Relaxed point defects in PdPtAl4 (P4/mmm)

Each is one defect in a periodic cell, named by the atoms that it adds and removes. Nearby atoms may have rearranged, and its site needn't be the most stable one. Unless it was free, the lattice is the bulk crystal's, which may come from another functional.

One interstitial He atom (Al32HePd8Pt8), relaxed in r2SCAN with the lattice free:
49
Lattice="8.3678 0 5.9055 8.3678 0 -5.9055 0 8.3678 -5.9055" pbc="T T T"
Al 10.443 8.327 -10.31
Al 8.348 6.256 -7.394
Al 6.26 8.345 -7.394
Al 10.443 8.347 -7.389
Pd 8.347 4.167 -5.909
Pd 4.171 8.344 -5.909
Pd 8.35 8.346 -5.909
Pd 12.536 8.346 -5.909
Al 8.33 2.071 -4.405
Al 12.555 2.071 -4.405
Al 6.258 4.166 -4.424
Al 10.443 4.184 -4.405
Al 14.628 4.166 -4.424
Al 4.17 6.254 -4.424
Al 8.348 6.256 -4.424
Al 12.537 6.256 -4.424
Al 16.716 6.254 -4.424
Al 6.26 8.345 -4.424
Al 10.443 8.347 -4.429
Al 14.626 8.345 -4.424
Pt 6.259 2.071 -2.956
Pt 2.075 6.255 -2.956
Pt 6.259 6.255 -2.956
Pt 10.443 6.255 -2.956
Pt 14.627 6.255 -2.956
Pt 10.443 2.071 -2.946
Al 4.188 2.071 -1.508
Al 8.351 2.071 -1.484
Al 12.535 2.071 -1.484
Al 2.075 4.184 -1.508
Al 6.26 4.166 -1.488
Al 10.443 4.163 -1.484
Al 14.626 4.166 -1.488
Al 4.17 6.256 -1.488
Al 8.348 6.254 -1.488
Al 12.537 6.254 -1.488
Al 6.258 8.345 -1.488
Al 10.443 8.327 -1.508
He 2.075 2.071 -0.004
Pd 4.171 4.167 -0.004
Pd 8.35 4.165 -0.004
Pd 12.536 4.165 -0.004
Pd 8.347 8.344 -0.004
Al 8.351 2.071 1.477
Al 12.535 2.071 1.477
Al 10.443 4.163 1.477
Pt 6.259 2.071 2.949
Pt 10.443 2.071 2.939
Al 8.33 2.071 4.398
